Relaxed surfaces of Zn2SbN3 (Cmc21)

Miller indices refer to the conventional cell with roughly a = 9.9 Å, b = 5.7 Å, c = 5.4 Å. A slab's termination, or an adsorbate's site, needn't be the most stable one. Unless it was free, the lattice is the bulk crystal's, which may come from another functional.

A (100) slab (18 N, 6 Sb and 12 Zn atoms), relaxed in r2SCAN+rVV10:
36
Lattice="5.3825 0 0 0 5.7313 0 0 0 27.6615" pbc="T T F"
N 0.689 1.882 7.189
N 3.381 3.849 7.189
Zn 2.579 2.106 7.384
Zn 5.27 3.626 7.384
N 3.417 0.913 8.835
Sb 0.069 1.008 8.822
Sb 2.761 4.723 8.822
N 0.726 4.818 8.835
N 0.662 1.882 10.491
N 3.353 3.849 10.491
Zn 2.682 1.952 10.579
Zn 5.373 3.779 10.579
Zn 5.371 0.926 12.112
Zn 2.68 4.805 12.112
N 3.352 0.968 12.19
N 0.661 4.764 12.19
Sb 2.733 1.847 13.831
N 0.7 1.956 13.831
N 3.391 3.775 13.831
Sb 0.042 3.884 13.831
Zn 5.371 0.926 15.549
N 3.352 0.968 15.471
N 0.661 4.764 15.471
Zn 2.68 4.805 15.549
Zn 2.682 1.952 17.082
Zn 5.373 3.779 17.082
N 0.662 1.882 17.171
N 3.353 3.849 17.171
N 3.417 0.913 18.827
Sb 0.069 1.008 18.84
Sb 2.761 4.723 18.84
N 0.726 4.818 18.827
Zn 2.579 2.106 20.278
Zn 5.27 3.626 20.278
N 0.689 1.882 20.472
N 3.381 3.849 20.472

A (001) slab (12 N, 4 Sb and 8 Zn atoms), relaxed in r2SCAN+rVV10 with the first 12 atoms held:
24
Lattice="5.7426 0 0 2.8826 4.9667 0 0 0 23.0665" pbc="T T F"
Zn 3.293 0.818 9.831
Zn 6.265 2.529 9.831
Sb 3.394 4.078 9.886
N 5.292 0.783 10.544
N 2.413 2.496 10.503
N 5.255 4.133 10.503
Zn 2.361 2.438 12.522
Zn 5.332 4.149 12.522
Sb 5.231 0.888 12.577
N 3.37 0.834 13.194
N 6.212 2.471 13.194
N 3.333 4.184 13.235
Sb 5.296 0.776 6.838
Zn 2.392 2.356 7.539
Zn 5.386 4.08 7.539
N 3.476 0.772 7.754
N 6.213 2.347 7.754
N 3.367 4.125 7.846
Zn 3.327 0.846 15.308
Zn 6.223 2.514 15.308
Sb 3.357 4.143 15.309
N 5.246 0.863 15.636
N 2.38 2.493 15.716
N 5.274 4.16 15.716

A (010) slab (24 N, 8 Sb and 16 Zn atoms), relaxed in r2SCAN+rVV10:
48
Lattice="5.3825 0 0 0 9.953 0 0 0 23.9359" pbc="T T F"
N 3.362 3.326 7.205
N 3.362 6.627 7.205
Sb 5.302 0 7.313
N 3.382 0 7.41
Zn 5.238 3.246 7.526
Zn 5.238 6.707 7.526
Sb 2.764 4.977 8.015
Zn 2.697 1.714 8.083
Zn 2.697 8.239 8.083
N 0.704 1.621 8.152
N 0.714 4.977 8.205
N 0.704 8.332 8.152
N 3.392 4.977 10.03
N 3.372 1.651 10.067
Zn 5.375 1.697 10.078
N 3.372 8.302 10.067
Zn 5.375 8.256 10.078
Sb 0.035 4.977 10.16
Sb 2.757 0 10.923
N 0.682 3.328 11.007
Zn 2.702 3.273 11.013
N 0.682 6.625 11.007
Zn 2.702 6.68 11.013
N 0.719 0 11.065
N 3.41 0 12.871
Zn 0.011 3.273 12.923
N 3.373 3.328 12.929
N 3.373 6.625 12.929
Zn 0.011 6.68 12.923
Sb 0.066 0 13.013
Sb 2.726 4.977 13.775
N 0.681 1.651 13.869
Zn 2.683 1.697 13.858
N 0.701 4.977 13.906
N 0.681 8.302 13.869
Zn 2.683 8.256 13.858
N 3.406 4.977 15.731
N 3.395 1.621 15.784
N 3.395 8.332 15.784
Zn 0.006 1.714 15.853
Sb 0.073 4.977 15.921
Zn 0.006 8.239 15.853
Zn 2.546 3.246 16.41
Zn 2.546 6.707 16.41
N 0.691 0 16.526
Sb 2.611 0 16.623
N 0.671 3.326 16.731
N 0.671 6.627 16.731

A (310) slab (24 N, 8 Sb and 16 Zn atoms), relaxed in r2SCAN+rVV10:
48
Lattice="5.3825 0 0 0 9.9335 0 0 0 23.9264" pbc="T T F"
Sb 2.74 4.094 6.889
N 0.668 7.419 7.217
N 0.69 0.83 7.366
N 0.772 4.144 7.403
Zn 2.567 0.903 7.548
Zn 2.553 7.437 7.503
Zn 5.344 9.099 7.905
Zn 5.381 2.451 8.119
N 3.38 2.573 8.085
N 3.398 5.718 8.091
Sb 0.047 5.827 8.158
N 3.346 9.113 8.159
Zn 2.687 2.593 9.96
N 0.673 2.486 10.061
Zn 2.663 5.749 10.076
N 0.65 5.801 10.063
N 0.709 9.139 10.107
Sb 2.736 9.051 10.061
Zn 5.38 4.157 10.947
N 3.403 0.81 10.965
Sb 0.058 0.886 11.03
N 3.363 4.127 11.029
N 3.359 7.437 10.983
Zn 5.377 7.404 11.037
N 0.672 0.833 12.898
Sb 2.749 4.074 12.897
N 0.667 7.457 12.943
Zn 2.685 7.489 12.889
Zn 2.689 0.803 12.98
N 0.712 4.15 12.961
N 3.4 5.755 13.819
N 3.364 2.474 13.866
Sb 0.045 5.843 13.866
N 3.341 9.092 13.864
Zn 5.355 9.145 13.851
Zn 5.378 2.367 13.967
N 0.689 2.388 15.841
Zn 2.69 2.509 15.807
N 0.655 5.781 15.767
Sb 2.739 9.067 15.769
N 0.707 9.176 15.836
Zn 2.653 5.795 16.021
Zn 5.258 4.057 16.379
Zn 5.244 7.457 16.424
N 3.464 0.816 16.523
N 3.381 4.13 16.561
N 3.359 7.474 16.709
Sb 0.049 0.866 17.038
